Relaxed point defects in AlLiMg4CuAgIn2S10 (P1)

Each is one defect in a periodic cell, named by the atoms that it adds and removes. Nearby atoms may have rearranged, and its site needn't be the most stable one. Unless it was free, the lattice is the bulk crystal's, which may come from another functional.

Ag in place of one Al atom (Ag4Al2Cu3In6Li3Mg12S30, charge -1, atomic moments summing to 0.8 μB), loosely relaxed in r2SCAN:
60
Lattice="2.1415 -10.2971 -0.0336 -9.2095 -5.1063 0.0329 -2.5548 -5.0441 -12.5534" pbc="T T T"
Al -7.249 -15.375 -12.484
Al -4.849 -10.171 -12.491
Ag -11.705 -10.226 -12.378
S -6.228 -17.297 -11.877
S -3.855 -12.109 -11.906
S -10.529 -12.35 -11.784
Mg -3.86 -16.817 -11.341
Mg -8.285 -11.714 -11.28
Mg -1.495 -11.695 -11.293
S -7.077 -13.85 -10.767
S -4.747 -8.651 -10.768
S -0.279 -13.661 -10.608
Cu -4.887 -13.246 -10.118
Cu -2.492 -8.098 -10.078
Cu -7.303 -18.359 -10.04
S -3.858 -15.237 -9.484
S -8.354 -10.078 -9.451
S -1.523 -10.103 -9.439
In -8.343 -14.87 -8.807
In -1.494 -14.838 -8.83
In -5.978 -9.737 -8.816
S -4.876 -11.837 -8.294
S -7.219 -16.954 -8.239
S -2.559 -6.678 -8.248
Mg -4.957 -16.351 -7.617
Mg -9.509 -11.202 -7.581
Mg -2.646 -11.235 -7.551
S -8.31 -13.239 -6.962
S -5.945 -8.112 -6.969
S -1.453 -13.256 -6.929
Li -5.983 -12.803 -6.37
Li -8.345 -17.932 -6.332
Li -3.642 -7.639 -6.319
S -4.846 -14.844 -5.728
S -9.379 -9.704 -5.651
S -2.515 -9.693 -5.656
Mg -7.063 -9.201 -5.08
Mg -0.187 -9.238 -5.075
Mg -4.701 -4.074 -5.045
S 0.937 -11.284 -4.555
S -5.959 -11.257 -4.536
S -3.614 -6.13 -4.449
In -6.007 -15.88 -3.803
In -3.702 -10.801 -3.793
In -1.335 -5.661 -3.784
S -2.533 -12.869 -3.172
S -0.219 -7.753 -3.138
S -7.078 -7.74 -3.148
Ag -6.992 -12.317 -2.502
Ag -0.161 -12.224 -2.499
Ag -4.736 -7.098 -2.409
S -5.817 -14.454 -1.848
S -3.654 -9.353 -1.707
S -1.208 -4.203 -1.712
Mg -3.596 -13.825 -1.228
Mg -8.058 -8.703 -1.158
Mg -1.308 -8.717 -1.187
S -6.831 -10.721 -0.485
S -0.195 -10.692 -0.547
S -4.448 -5.488 -0.447

Ag in place of one In atom (Ag4Al3Cu3In5Li3Mg12S30, charge -2), loosely relaxed in r2SCAN:
60
Lattice="2.1415 -10.2971 -0.0336 -9.2095 -5.1063 0.0329 -2.5548 -5.0441 -12.5534" pbc="T T T"
Al -7.224 -15.327 -12.468
Al -11.724 -10.176 -12.433
Al -4.857 -10.166 -12.447
S -6.201 -17.253 -11.898
S -10.657 -12.077 -11.87
S -3.842 -12.134 -11.914
Mg -1.505 -11.699 -11.281
Mg -8.292 -11.598 -11.207
Mg -5.936 -6.638 -11.243
S -7.115 -13.792 -10.787
S -0.309 -13.824 -10.815
S -4.696 -8.662 -10.839
Cu -7.292 -18.385 -10.102
Cu -4.885 -13.251 -10.097
Cu -2.556 -8.101 -10.128
S -3.865 -15.277 -9.507
S -1.509 -10.094 -9.471
S -8.424 -10.036 -9.461
In -8.347 -14.844 -8.798
In -3.659 -4.632 -8.791
Ag -5.954 -9.732 -8.716
S -7.244 -16.938 -8.296
S -4.874 -11.958 -8.253
S -2.522 -6.708 -8.276
Mg -4.976 -16.374 -7.577
Mg -2.734 -11.261 -7.634
Mg -9.471 -11.146 -7.64
S -1.427 -13.277 -6.99
S -8.338 -13.226 -6.943
S -5.934 -7.988 -6.848
Li -8.319 -17.927 -6.365
Li -5.994 -12.737 -6.379
Li -3.671 -7.671 -6.361
S -2.506 -9.747 -5.67
S -4.894 -14.805 -5.646
S -9.356 -9.692 -5.637
Mg -0.195 -9.254 -5.107
Mg -7.01 -9.171 -5.127
Mg -4.697 -4.08 -5.086
S 0.906 -11.305 -4.5
S -3.589 -6.127 -4.475
S -5.985 -11.258 -4.437
In -3.7 -10.815 -3.816
In -8.159 -5.655 -3.77
In -1.315 -5.664 -3.814
S -2.571 -12.912 -3.141
S -7.078 -7.756 -3.089
S -0.222 -7.785 -3.149
Ag -7.054 -12.277 -2.411
Ag -4.696 -7.126 -2.449
Ag -2.318 -2.017 -2.425
S -5.931 -14.503 -1.694
S -3.578 -9.372 -1.707
S -1.202 -4.249 -1.72
Mg -1.253 -8.708 -1.167
Mg -8.118 -8.664 -1.116
Mg -5.745 -3.546 -1.122
S 0.026 -10.686 -0.494
S -4.457 -5.517 -0.482
S -6.834 -10.651 -0.443

Ag in place of one In atom (Ag4Al3Cu3In5Li3Mg12S30, charge -1, atomic moments summing to 0.8 μB), loosely relaxed in r2SCAN:
60
Lattice="2.1415 -10.2971 -0.0336 -9.2095 -5.1063 0.0329 -2.5548 -5.0441 -12.5534" pbc="T T T"
Al -7.214 -15.348 -12.481
Al -4.843 -10.165 -12.454
Al -11.701 -10.183 -12.443
S -6.183 -17.271 -11.889
S -10.656 -12.095 -11.876
S -3.83 -12.135 -11.899
Mg -8.29 -11.654 -11.257
Mg -1.476 -11.709 -11.301
Mg -5.926 -6.607 -11.256
S -7.113 -13.827 -10.778
S -0.258 -13.838 -10.8
S -4.689 -8.65 -10.834
Cu -2.555 -8.097 -10.127
Cu -4.885 -13.242 -10.033
Cu -9.394 -8.141 -10.037
S -3.868 -15.246 -9.486
S -8.415 -10.111 -9.46
S -1.519 -10.101 -9.487
In -8.361 -14.875 -8.79
Ag -6.024 -9.651 -8.786
In -3.64 -4.614 -8.777
S -7.238 -16.966 -8.279
S -4.971 -11.873 -8.29
S -2.532 -6.704 -8.284
Mg -4.975 -16.377 -7.556
Mg -9.487 -11.181 -7.595
Mg -2.764 -11.203 -7.641
S -1.488 -13.234 -7.007
S -8.345 -13.254 -6.945
S -5.919 -8.016 -6.868
Li -8.357 -17.927 -6.351
Li -6.028 -12.748 -6.353
Li -3.659 -7.65 -6.344
S -4.893 -14.801 -5.655
S -2.526 -9.733 -5.673
S -9.363 -9.685 -5.646
Mg -2.559 -14.365 -5.105
Mg -0.211 -9.264 -5.097
Mg -7.02 -9.168 -5.115
S 0.898 -11.308 -4.495
S -3.588 -6.112 -4.478
S -5.989 -11.254 -4.447
In -3.707 -10.811 -3.81
In -1.313 -5.659 -3.813
In -8.17 -5.647 -3.773
S -0.218 -7.78 -3.153
S -2.558 -12.896 -3.14
S -7.062 -7.74 -3.1
Ag -4.679 -7.126 -2.455
Ag -7.05 -12.286 -2.423
Ag -2.31 -2.011 -2.409
S -5.915 -14.502 -1.695
S -3.57 -9.374 -1.7
S -1.192 -4.248 -1.716
Mg -1.245 -8.704 -1.177
Mg -8.1 -8.674 -1.14
Mg -5.725 -3.554 -1.136
S -6.819 -10.662 -0.455
S 0.044 -10.67 -0.482
S -4.438 -5.525 -0.476

Cu in place of one S atom (Ag3Al3Cu4In6Li3Mg12S29, charge +1), loosely relaxed in r2SCAN:
60
Lattice="2.1415 -10.2971 -0.0336 -9.2095 -5.1063 0.0329 -2.5548 -5.0441 -12.5534" pbc="T T T"
Al -9.601 -20.401 -12.482
Al -4.919 -10.187 -12.524
Al -7.198 -15.26 -12.43
S -6.193 -17.196 -11.903
S -3.901 -12.11 -11.893
S -10.72 -12.039 -11.859
Mg -3.822 -16.79 -11.284
Mg -1.555 -11.689 -11.324
Mg -8.328 -11.61 -11.305
S -0.274 -13.758 -10.819
S -4.802 -8.657 -10.811
S -7.118 -13.738 -10.749
Cu -7.274 -18.324 -10.11
Cu -4.917 -13.186 -10.057
Cu -2.599 -8.075 -10.116
S -3.87 -15.18 -9.47
S -1.519 -10.066 -9.53
S -8.382 -10.033 -9.457
In -8.362 -14.855 -8.802
In -1.493 -14.853 -8.832
In -6.006 -9.708 -8.815
S -7.231 -16.937 -8.278
S -2.545 -6.672 -8.291
S -4.88 -11.784 -8.226
Mg -5.001 -16.274 -7.572
Mg -9.504 -11.189 -7.571
Mg -2.602 -11.2 -7.626
S -1.418 -13.239 -6.968
S -5.941 -8.049 -6.965
S -8.297 -13.227 -6.948
Li -5.999 -12.835 -6.351
Li -8.3 -17.91 -6.316
Li -3.605 -7.624 -6.314
S -2.357 -9.687 -5.692
S -4.84 -14.838 -5.589
S -9.39 -9.72 -5.576
Mg -7.081 -9.136 -5.155
Mg -4.656 -4.084 -5.064
Mg 0.013 -9.335 -5.047
S -8.034 -16.475 -4.396
S -5.902 -11.117 -4.397
S -3.736 -6.205 -4.342
In -3.482 -10.799 -3.861
In -1.423 -5.723 -3.768
In -7.826 -5.945 -3.635
S -2.487 -12.881 -3.128
S -0.235 -7.799 -3.139
Ag -5.545 -7.294 -2.743
Cu -6.063 -9.926 -2.515
Ag -7.087 -12.432 -2.422
Ag -2.228 -1.961 -2.447
S -3.746 -9.235 -1.772
S -5.884 -14.514 -1.693
S -1.181 -4.235 -1.717
Mg -1.314 -8.667 -1.171
Mg -8.111 -8.479 -1.209
Mg -5.725 -3.511 -1.126
S -4.498 -5.568 -0.593
S -0.002 -10.625 -0.498
S -6.836 -10.518 -0.461

Cu in place of one S atom (Ag3Al3Cu4In6Li3Mg12S29, charge +3), loosely relaxed in r2SCAN:
60
Lattice="2.1415 -10.2971 -0.0336 -9.2095 -5.1063 0.0329 -2.5548 -5.0441 -12.5534" pbc="T T T"
Al -7.178 -15.367 -12.528
Al -11.677 -10.194 -12.474
Al -4.855 -10.235 -12.542
S -3.82 -12.128 -11.962
S -6.184 -17.29 -11.932
Mg -8.311 -12.16 -11.899
S -10.706 -12.152 -11.838
Mg -3.848 -16.771 -11.379
Mg -1.452 -11.764 -11.373
S -4.74 -8.597 -10.928
S -7.036 -13.871 -10.771
S -0.222 -13.882 -10.795
Cu -7.546 -17.895 -10.242
Cu -4.839 -13.179 -10.171
Cu -2.574 -8.233 -10.113
S -3.872 -15.189 -9.555
S -1.545 -10.2 -9.501
In -8.426 -14.851 -8.877
In -5.188 -9.532 -8.759
In -3.66 -4.625 -8.838
S -4.842 -11.836 -8.326
S -2.735 -6.834 -8.296
S -7.237 -16.977 -8.246
Mg -4.983 -16.15 -7.652
Mg -2.554 -11.348 -7.552
Mg -9.878 -11.568 -7.195
Cu -8.315 -8.4 -7.182
S -1.439 -13.386 -6.976
S -8.269 -13.291 -6.995
S -6.117 -8.103 -7.009
Li 0.718 -12.801 -6.295
Li -5.974 -12.742 -6.339
Li -3.73 -7.674 -6.222
S -4.88 -14.807 -5.667
S -9.379 -9.735 -5.708
S -2.518 -9.708 -5.728
Mg -0.175 -9.301 -5.102
Mg -4.715 -4.081 -5.019
Mg -7.027 -9.31 -4.913
S -5.919 -11.321 -4.455
S 0.897 -11.334 -4.492
S -3.644 -6.156 -4.439
In -6.047 -15.927 -3.812
In -3.653 -10.794 -3.809
In -1.41 -5.692 -3.711
S -2.519 -12.869 -3.154
S -0.149 -7.731 -3.221
S -7.051 -7.723 -3.089
Ag -7.011 -12.24 -2.375
Ag -0.202 -12.212 -2.422
Ag -4.698 -7.124 -2.34
S -5.927 -14.503 -1.714
S -3.538 -9.344 -1.715
S -1.269 -4.193 -1.742
Mg -3.63 -13.815 -1.257
Mg -1.194 -8.695 -1.26
Mg -8.176 -8.699 -1.185
S 0.069 -10.636 -0.493
S -6.802 -10.6 -0.448
S -4.484 -5.445 -0.416

Cu in place of one S atom (Ag3Al3Cu4In6Li3Mg12S29, charge -1), loosely relaxed in r2SCAN:
60
Lattice="2.1415 -10.2971 -0.0336 -9.2095 -5.1063 0.0329 -2.5548 -5.0441 -12.5534" pbc="T T T"
Al -4.867 -10.184 -12.512
Al -7.14 -15.376 -12.403
Al -11.691 -10.11 -12.446
S -6.136 -17.312 -11.854
S -10.666 -12.078 -11.929
S -3.829 -12.112 -11.888
Mg -3.775 -16.832 -11.341
Mg -8.283 -11.673 -11.331
Mg -1.481 -11.716 -11.267
S -4.747 -8.659 -10.784
S -7.076 -13.797 -10.735
S -0.273 -13.827 -10.746
Cu -7.268 -18.386 -10.091
Cu -4.888 -13.201 -10.08
Cu -2.524 -8.053 -10.133
S -3.854 -15.227 -9.525
S -8.37 -10.093 -9.459
S -1.518 -10.077 -9.467
In -8.35 -14.856 -8.785
In -6.01 -9.672 -8.792
In -3.653 -4.586 -8.764
S -7.25 -16.961 -8.287
S -4.869 -11.754 -8.288
S -2.553 -6.697 -8.256
Mg -5.013 -16.29 -7.614
Mg -2.614 -11.221 -7.572
Mg -9.522 -11.145 -7.537
S -1.404 -13.259 -6.954
S -8.343 -13.194 -6.967
S -6.035 -8.087 -6.894
Li -6.046 -12.672 -6.415
Li -8.294 -17.89 -6.287
Li -3.692 -7.641 -6.278
S -4.872 -14.612 -5.91
S -2.467 -9.701 -5.651
S -9.377 -9.704 -5.532
Mg -0.118 -9.245 -5.073
Mg -4.754 -4.113 -5.091
Mg -7.049 -9.149 -4.867
S -8.151 -16.329 -4.495
S -5.881 -11.309 -4.387
S -3.799 -6.208 -4.329
In -3.537 -10.871 -3.782
In -1.492 -5.684 -3.754
In -7.885 -5.624 -3.804
S -2.46 -12.958 -3.13
S -0.263 -7.749 -3.139
Ag -5.937 -7.29 -3.029
Cu -6.02 -9.762 -2.574
Ag -2.171 -1.979 -2.533
Ag -7.173 -12.21 -2.31
S -3.558 -9.427 -1.658
S -1.128 -4.219 -1.694
S -5.957 -14.31 -1.595
Mg -7.916 -8.528 -1.374
Mg -1.248 -8.705 -1.157
Mg -5.73 -3.59 -1.14
S -4.43 -5.585 -0.553
S 0.064 -10.67 -0.519
S -6.773 -10.602 -0.324

Cu in place of one S atom (Ag3Al3Cu4In6Li3Mg12S29, charge -3), loosely relaxed in r2SCAN:
60
Lattice="2.1415 -10.2971 -0.0336 -9.2095 -5.1063 0.0329 -2.5548 -5.0441 -12.5534" pbc="T T T"
Al -7.101 -15.386 -12.383
Al -11.669 -10.13 -12.415
S -10.545 -12.053 -11.989
S -3.782 -12.132 -11.943
S -6.113 -17.318 -11.819
Mg -1.472 -11.699 -11.279
Mg -8.174 -11.639 -11.329
S -4.392 -8.625 -11.117
Mg -5.87 -6.68 -11.064
S -7.021 -13.807 -10.722
S -0.304 -13.822 -10.732
Cu -2.369 -8.03 -10.184
Cu -7.292 -18.436 -10.085
Cu -4.855 -13.002 -9.97
S -3.891 -15.123 -9.47
S -8.523 -10.189 -9.475
S -1.452 -10.081 -9.464
In -6.171 -8.956 -8.863
In -8.288 -14.893 -8.781
In -1.544 -14.867 -8.78
S -5.005 -11.378 -8.366
S -7.213 -16.998 -8.269
S -2.676 -6.748 -8.261
Mg -9.604 -11.258 -7.639
Mg -2.747 -11.177 -7.644
Mg -7.069 -6.118 -7.525
S -8.345 -13.234 -6.962
S -1.463 -13.203 -6.957
Li -5.996 -12.604 -6.597
Li -8.316 -17.908 -6.291
S -6.118 -7.932 -6.206
Li -3.763 -7.662 -6.209
S -4.924 -14.591 -5.926
S -9.47 -9.813 -5.634
S -2.5 -9.713 -5.649
Mg -2.664 -14.389 -5.13
Mg -0.142 -9.287 -5.094
Mg -7.204 -9.482 -4.807
S 1.011 -11.259 -4.505
S -5.892 -11.518 -4.343
S -3.812 -6.167 -4.323
In -3.583 -10.875 -3.786
In -1.512 -5.722 -3.8
In -7.913 -5.637 -3.789
Ag -6.047 -7.474 -3.359
S -0.295 -7.805 -3.154
S -2.458 -12.945 -3.121
Cu -5.996 -9.862 -2.551
Ag -2.162 -1.98 -2.427
Ag -7.239 -12.261 -2.241
S -1.009 -4.251 -1.858
S -3.546 -9.436 -1.658
S -5.934 -14.299 -1.543
Mg -7.838 -8.432 -1.475
Mg -1.211 -8.776 -1.137
Mg -5.687 -3.593 -1.101
S -4.33 -5.55 -0.567
S 0.063 -10.715 -0.403
S -6.738 -10.581 -0.319
Al -2.178 -5.119 -0.074

Cu in place of one S atom (Ag3Al3Cu4In6Li3Mg12S29, charge +2, atomic moments summing to 0.6 μB), loosely relaxed in r2SCAN:
60
Lattice="2.1415 -10.2971 -0.0336 -9.2095 -5.1063 0.0329 -2.5548 -5.0441 -12.5534" pbc="T T T"
Al -7.199 -15.355 -12.531
Al -11.689 -10.175 -12.477
Al -4.871 -10.208 -12.545
S -3.845 -12.123 -11.973
S -6.2 -17.273 -11.933
Mg -8.309 -12.122 -11.882
S -10.706 -12.126 -11.835
Mg -3.838 -16.805 -11.376
Mg -1.49 -11.742 -11.364
S -4.779 -8.599 -10.989
S -7.045 -13.861 -10.79
S -0.244 -13.853 -10.806
Cu -7.573 -17.851 -10.236
Cu -4.835 -13.19 -10.167
Cu -2.611 -8.219 -10.137
S -3.865 -15.214 -9.556
S -1.569 -10.2 -9.483
In -8.435 -14.876 -8.904
In -3.66 -4.616 -8.838
In -4.722 -9.465 -8.592
S -4.913 -11.921 -8.304
S -2.663 -6.78 -8.322
S -7.234 -16.966 -8.232
Mg -4.964 -16.164 -7.62
Mg -2.643 -11.417 -7.553
Mg -9.807 -11.538 -7.229
Cu -8.33 -8.388 -7.16
S -1.423 -13.391 -6.962
S -8.286 -13.327 -7.001
S -6.165 -8.071 -6.963
Li 0.733 -12.803 -6.29
Li -6.003 -12.728 -6.344
Li -3.737 -7.7 -6.281
S -2.515 -9.755 -5.715
S -9.365 -9.747 -5.689
S -4.884 -14.775 -5.646
Mg -0.184 -9.326 -5.115
Mg -4.707 -4.106 -5.019
Mg -6.997 -9.256 -4.932
S 0.908 -11.343 -4.481
S -3.645 -6.193 -4.47
S -5.942 -11.303 -4.44
In -3.663 -10.809 -3.811
In -8.176 -5.634 -3.783
In -1.406 -5.715 -3.745
S -2.52 -12.884 -3.154
S -0.161 -7.76 -3.23
S -7.067 -7.721 -3.059
Ag -7.031 -12.241 -2.375
Ag -0.194 -12.23 -2.412
Ag -4.7 -7.14 -2.367
S -1.267 -4.218 -1.776
S -5.931 -14.493 -1.718
S -3.55 -9.355 -1.724
Mg -1.211 -8.687 -1.257
Mg -3.634 -13.808 -1.246
Mg -8.202 -8.688 -1.164
S 0.059 -10.622 -0.5
S -4.494 -5.454 -0.468
S -6.827 -10.595 -0.445

Cu in place of one S atom (Ag3Al3Cu4In6Li3Mg12S29, charge -4, atomic moments summing to 0.7 μB), loosely relaxed in r2SCAN:
60
Lattice="2.1415 -10.2971 -0.0336 -9.2095 -5.1063 0.0329 -2.5548 -5.0441 -12.5534" pbc="T T T"
Al -11.664 -10.153 -12.436
Al -7.111 -15.338 -12.258
S -10.528 -12.073 -12.017
S -3.766 -12.112 -11.905
S -6.127 -17.311 -11.787
Mg -1.441 -11.709 -11.319
Mg -8.173 -11.643 -11.306
S -4.378 -8.608 -11.104
Mg -5.875 -6.678 -11.091
S -0.302 -13.838 -10.755
S -7.068 -13.789 -10.578
Cu -2.341 -8.027 -10.202
Cu -4.874 -13.014 -9.969
Cu -9.445 -8.145 -10.03
S -3.892 -15.137 -9.482
S -1.425 -10.085 -9.526
S -8.551 -10.198 -9.448
In -6.185 -8.97 -8.869
In -1.542 -14.871 -8.799
In -8.318 -14.895 -8.684
S -5.011 -11.379 -8.377
S -2.674 -6.74 -8.288
S -7.233 -17.015 -8.237
Mg -2.729 -11.177 -7.733
Mg -9.615 -11.273 -7.603
Mg -7.064 -6.162 -7.542
S -1.47 -13.209 -6.986
S -8.303 -13.205 -6.915
Li -5.956 -12.614 -6.583
Li -8.334 -17.908 -6.259
S -6.12 -7.978 -6.215
Li -3.748 -7.679 -6.246
S -4.903 -14.631 -5.965
S -2.372 -9.635 -5.93
S -9.502 -9.811 -5.613
Mg -2.666 -14.36 -5.114
Mg -0.141 -9.279 -5.085
Mg -7.201 -9.561 -4.824
S 1.027 -11.248 -4.481
S -5.959 -11.589 -4.392
S -3.817 -6.171 -4.351
In -3.574 -10.637 -3.861
In -1.529 -5.75 -3.774
In -7.878 -5.649 -3.799
Ag -6.04 -7.532 -3.397
S -2.515 -12.91 -3.151
S -0.337 -7.831 -3.111
Cu -5.906 -9.923 -2.584
Ag -2.253 -2.017 -2.469
Ag -7.237 -12.282 -2.28
S -1.006 -4.256 -1.848
S -5.923 -14.312 -1.547
Mg -7.79 -8.498 -1.494
S -3.613 -9.247 -1.38
Mg -1.267 -8.786 -1.08
Mg -5.675 -3.54 -1.125
S -4.332 -5.501 -0.517
S 0.066 -10.727 -0.423
S -6.718 -10.597 -0.332
Al -2.17 -5.11 -0.054

Cu in place of one Mg atom (Ag3Al3Cu4In6Li3Mg11S30, charge -1), relaxed in r2SCAN:
60
Lattice="2.1415 -10.2971 -0.0336 -9.2095 -5.1063 0.0329 -2.5548 -5.0441 -12.5534" pbc="T T T"
Al -2.548 -5.086 -12.48
Al -7.176 -15.369 -12.446
Al -4.863 -10.15 -12.446
S -6.098 -17.236 -11.854
S -10.679 -12.105 -11.855
S -3.836 -12.099 -11.883
Cu -3.84 -16.839 -11.293
Mg -8.319 -11.668 -11.271
Mg -1.464 -11.72 -11.301
S -7.112 -13.796 -10.764
S -0.255 -13.841 -10.81
S -4.808 -8.568 -10.809
Cu -7.248 -18.347 -10.143
Cu -4.881 -13.254 -10.092
Cu -2.61 -8.116 -10.125
S -3.891 -15.282 -9.571
S -8.37 -10.061 -9.452
S -1.526 -10.098 -9.487
In -5.971 -9.681 -8.87
In -8.358 -14.868 -8.807
In -3.711 -4.631 -8.845
S -7.259 -16.969 -8.281
S -4.899 -11.805 -8.293
S -2.535 -6.699 -8.289
Mg -4.988 -16.351 -7.672
Mg -9.506 -11.183 -7.579
Mg -2.651 -11.236 -7.607
S -1.461 -13.284 -7.008
S -8.319 -13.234 -6.951
S -5.956 -8.097 -6.963
Li -5.984 -12.779 -6.355
Li -3.632 -7.654 -6.353
Li -8.351 -17.934 -6.346
S -4.86 -14.859 -5.694
S -2.51 -9.728 -5.665
S -9.364 -9.705 -5.62
Mg -7.037 -9.212 -5.074
Mg -0.19 -9.237 -5.081
Mg -4.685 -4.077 -5.069
S -5.952 -11.271 -4.46
S 0.909 -11.294 -4.509
S -3.593 -6.138 -4.468
In -3.674 -10.808 -3.774
In -1.323 -5.68 -3.764
In -8.166 -5.627 -3.765
S -2.553 -12.909 -3.139
S -0.213 -7.787 -3.108
S -7.056 -7.742 -3.115
Ag -7.031 -12.283 -2.414
Ag -0.169 -12.233 -2.431
Ag -4.677 -7.135 -2.422
S -5.906 -14.512 -1.686
S -3.565 -9.363 -1.686
S -1.202 -4.216 -1.693
Mg -1.228 -8.755 -1.11
Mg -8.082 -8.678 -1.131
Mg -5.716 -3.494 -1.082
S -4.458 -5.512 -0.459
S -6.796 -10.657 -0.442
S 0.001 -10.725 -0.411

Cu in place of one Al atom (Ag3Al2Cu4In6Li3Mg12S30, charge -2), loosely relaxed in r2SCAN:
60
Lattice="2.1415 -10.2971 -0.0336 -9.2095 -5.1063 0.0329 -2.5548 -5.0441 -12.5534" pbc="T T T"
Al -7.24 -15.359 -12.478
Al -4.856 -10.184 -12.482
Cu -11.687 -10.175 -12.39
S -6.204 -17.272 -11.884
S -3.836 -12.114 -11.909
S -10.653 -12.164 -11.83
Mg -3.812 -16.803 -11.378
Mg -8.387 -11.697 -11.295
Mg -1.445 -11.748 -11.289
S -7.104 -13.817 -10.774
S -0.252 -13.78 -10.774
S -4.746 -8.662 -10.769
Cu -7.314 -18.361 -10.073
Cu -4.889 -13.249 -10.121
Cu -2.505 -8.109 -10.123
S -3.853 -15.243 -9.49
S -8.371 -10.071 -9.453
S -1.518 -10.124 -9.458
In -1.443 -14.847 -8.931
In -8.354 -14.882 -8.813
In -5.999 -9.736 -8.838
S -7.213 -16.951 -8.252
S -4.882 -11.834 -8.291
S -2.561 -6.693 -8.271
Mg -4.965 -16.342 -7.615
Mg -9.526 -11.201 -7.596
Mg -2.633 -11.246 -7.583
S -1.451 -13.281 -6.971
S -8.319 -13.237 -6.962
S -5.951 -8.114 -6.969
Li -5.985 -12.798 -6.359
Li -8.345 -17.919 -6.342
Li -3.634 -7.643 -6.341
S -4.857 -14.852 -5.692
S -2.512 -9.715 -5.66
S -9.38 -9.708 -5.647
Mg -7.066 -9.189 -5.071
Mg -0.182 -9.246 -5.077
Mg -4.694 -4.078 -5.065
S 0.924 -11.294 -4.528
S -5.962 -11.247 -4.513
S -3.607 -6.137 -4.453
In -3.696 -10.809 -3.784
In -1.328 -5.665 -3.773
In -6.03 -15.857 -3.728
S -2.555 -12.896 -3.157
S -0.206 -7.758 -3.137
S -7.09 -7.742 -3.13
Ag -6.955 -12.348 -2.46
Ag -0.195 -12.188 -2.429
Ag -4.732 -7.114 -2.409
S -5.899 -14.507 -1.704
S -3.603 -9.355 -1.701
S -1.218 -4.209 -1.708
Mg -3.654 -13.84 -1.2
Mg -1.23 -8.764 -1.159
Mg -8.085 -8.633 -1.092
S -6.83 -10.673 -0.481
S -0.001 -10.662 -0.487
S -4.461 -5.5 -0.442

Cu in place of one Al atom (Ag3Al2Cu4In6Li3Mg12S30, charge -1, atomic moments summing to 0.9 μB), relaxed in r2SCAN:
60
Lattice="2.1415 -10.2971 -0.0336 -9.2095 -5.1063 0.0329 -2.5548 -5.0441 -12.5534" pbc="T T T"
Al -7.231 -15.352 -12.485
Al -4.856 -10.193 -12.485
Cu -11.676 -10.172 -12.383
S -6.201 -17.269 -11.883
S -10.68 -12.177 -11.879
S -3.839 -12.122 -11.901
Mg -3.829 -16.818 -11.332
Mg -8.376 -11.688 -11.316
Mg -1.468 -11.701 -11.31
S -7.116 -13.805 -10.785
S -0.278 -13.75 -10.783
S -4.76 -8.67 -10.768
Cu -7.329 -18.37 -10.091
Cu -4.906 -13.244 -10.119
Cu -2.5 -8.076 -10.133
S -3.883 -15.237 -9.472
S -8.382 -10.082 -9.464
S -1.519 -10.089 -9.476
In -1.489 -14.841 -8.904
In -8.348 -14.865 -8.816
In -6.008 -9.742 -8.823
S -7.247 -16.966 -8.271
S -4.89 -11.835 -8.291
S -2.561 -6.672 -8.287
Mg -4.991 -16.356 -7.595
Mg -9.52 -11.198 -7.581
Mg -2.648 -11.223 -7.588
S -1.455 -13.259 -6.985
S -8.315 -13.237 -6.962
S -5.96 -8.119 -6.965
Li -5.982 -12.803 -6.352
Li -8.348 -17.924 -6.326
Li -3.641 -7.639 -6.345
S -4.861 -14.857 -5.674
S -2.509 -9.701 -5.669
S -9.377 -9.708 -5.641
Mg -7.061 -9.212 -5.065
Mg -0.18 -9.245 -5.075
Mg -4.688 -4.074 -5.069
S -5.957 -11.27 -4.493
S 0.932 -11.289 -4.511
S -3.606 -6.135 -4.462
In -3.688 -10.799 -3.794
In -1.329 -5.675 -3.775
In -6.02 -15.885 -3.726
S -2.532 -12.881 -3.165
S -0.2 -7.766 -3.128
S -7.064 -7.748 -3.129
Ag -6.964 -12.365 -2.453
Ag -0.184 -12.185 -2.424
Ag -4.707 -7.124 -2.415
S -5.853 -14.511 -1.679
S -3.577 -9.362 -1.695
S -1.225 -4.213 -1.708
Mg -5.739 -3.526 -1.172
Mg -1.213 -8.764 -1.15
Mg -8.088 -8.681 -1.146
S -6.818 -10.679 -0.491
S -4.456 -5.502 -0.452
S 0.017 -10.69 -0.44

Cu in place of one In atom (Ag3Al3Cu4In5Li3Mg12S30, charge -2), relaxed in r2SCAN:
60
Lattice="2.1415 -10.2971 -0.0336 -9.2095 -5.1063 0.0329 -2.5548 -5.0441 -12.5534" pbc="T T T"
Al -7.221 -15.337 -12.491
Al -11.685 -10.154 -12.518
Al -4.859 -10.19 -12.488
S -6.199 -17.275 -11.92
S -3.833 -12.127 -11.893
S -10.696 -12.105 -11.845
Mg -3.836 -16.846 -11.312
Mg -8.33 -11.681 -11.309
Mg -1.454 -11.698 -11.33
S -7.119 -13.808 -10.774
S -0.275 -13.833 -10.818
S -4.763 -8.675 -10.76
Cu -7.278 -18.371 -10.129
Cu -4.903 -13.244 -10.093
Cu -2.55 -8.103 -10.097
S -3.894 -15.259 -9.472
S -8.375 -10.085 -9.466
S -1.518 -10.117 -9.479
In -8.349 -14.88 -8.776
In -6.009 -9.729 -8.775
In -3.663 -4.583 -8.803
S -7.234 -16.978 -8.299
S -4.892 -11.83 -8.269
S -2.548 -6.688 -8.276
Mg -9.507 -11.193 -7.565
Mg -2.64 -11.231 -7.569
Mg -5.024 -16.294 -7.476
S -1.448 -13.274 -6.977
S -8.326 -13.233 -6.961
S -5.955 -8.093 -6.954
Li -8.327 -17.869 -6.265
Li -5.967 -12.848 -6.277
Li -3.637 -7.635 -6.305
S -2.498 -9.705 -5.656
S -4.91 -14.854 -5.599
S -9.348 -9.695 -5.65
Mg -2.647 -14.387 -5.089
Mg -0.121 -9.318 -5.045
Mg -7.051 -9.106 -4.971
S 1.041 -11.266 -4.523
S -5.977 -11.217 -4.461
S -3.592 -6.108 -4.442
Cu -6.021 -15.933 -3.872
In -3.693 -10.814 -3.796
In -1.319 -5.637 -3.793
S -2.552 -12.886 -3.126
S -0.191 -7.737 -3.142
S -7.126 -7.605 -3.139
Ag -0.128 -12.209 -2.598
Ag -4.793 -7.157 -2.454
Ag -6.942 -12.388 -2.415
S -5.934 -14.607 -1.773
S -3.553 -9.356 -1.686
S -1.206 -4.207 -1.682
Mg -3.706 -13.873 -1.235
Mg -1.218 -8.71 -1.194
Mg -8.055 -8.598 -1.23
S 0.029 -10.687 -0.477
S -6.82 -10.627 -0.477
S -4.455 -5.506 -0.465
